Relaxed point defects in ZrNiSn (F-43m)

Each is one defect in a periodic cell, named by the atoms that it adds and removes. Nearby atoms may have rearranged, and its site needn't be the most stable one. Unless it was free, the lattice is the bulk crystal's, which may come from another functional.

One Ni vacancy (Ni19Sn20Zr20), relaxed in r2SCAN:
59
Lattice="-3.057 6.114 9.171 9.171 6.114 3.057 3.057 6.114 -9.171" pbc="T T T"
Zr 3.112 6.169 -9.117
Sn 3.05 6.104 -6.105
Sn 6.123 9.181 -6.107
Ni 1.531 7.648 -4.589
Ni 10.703 10.703 -4.59
Zr 3.055 6.11 -3.051
Sn 3.055 9.169 -3.076
Zr 6.113 9.171 -3.053
Sn 9.171 9.169 -3.06
Zr 9.167 12.228 -3.058
Ni 1.533 4.582 -1.525
Ni 4.584 7.638 -1.532
Ni 1.525 10.698 -1.53
Ni 7.642 10.699 -1.528
Sn 3.054 6.094 0.003
Zr 6.114 6.113 -0.003
Sn 0.003 9.191 0.003
Zr 3.058 9.16 -0.007
Sn 6.114 9.169 0.003
Zr 9.172 9.171 -0.004
Sn 3.064 12.218 -0.009
Zr 6.118 12.228 0.001
Sn 9.174 12.23 0
Zr 9.168 15.285 0
Zr 3.003 3.002 0.055
Ni 4.587 4.586 1.525
Ni 1.528 7.642 1.528
Ni 7.645 7.637 1.531
Ni 4.582 10.703 1.533
Ni 7.639 13.761 1.53
Zr 0.054 3.002 3.002
Sn 9.162 9.181 3.05
Zr 3.002 12.283 3.003
Sn 0.003 6.094 3.054
Zr 3.064 6.125 3.058
Sn 6.133 6.116 3.055
Zr -0.001 9.16 3.064
Sn 3.054 9.191 3.054
Zr 6.108 9.175 3.055
Sn 6.095 12.23 3.059
Zr 9.164 12.239 3.056
Zr 6.12 15.289 3.059
Ni 1.524 4.582 4.582
Ni -1.527 7.638 4.589
Ni 4.589 7.647 4.584
Ni 1.532 10.698 4.587
Ni 7.641 10.7 4.589
Ni 4.582 13.751 4.583
Zr 0.002 6.11 6.108
Sn 3.054 6.116 6.114
Sn 0.002 9.169 6.133
Zr 3.06 9.171 6.114
Sn 6.133 9.171 6.113
Sn 3.056 12.228 6.095
Zr 6.114 12.227 6.117
Ni 1.526 7.648 7.645
Ni 4.585 10.699 7.642
Sn 3.038 9.171 9.172
Sn 6.115 12.228 9.19
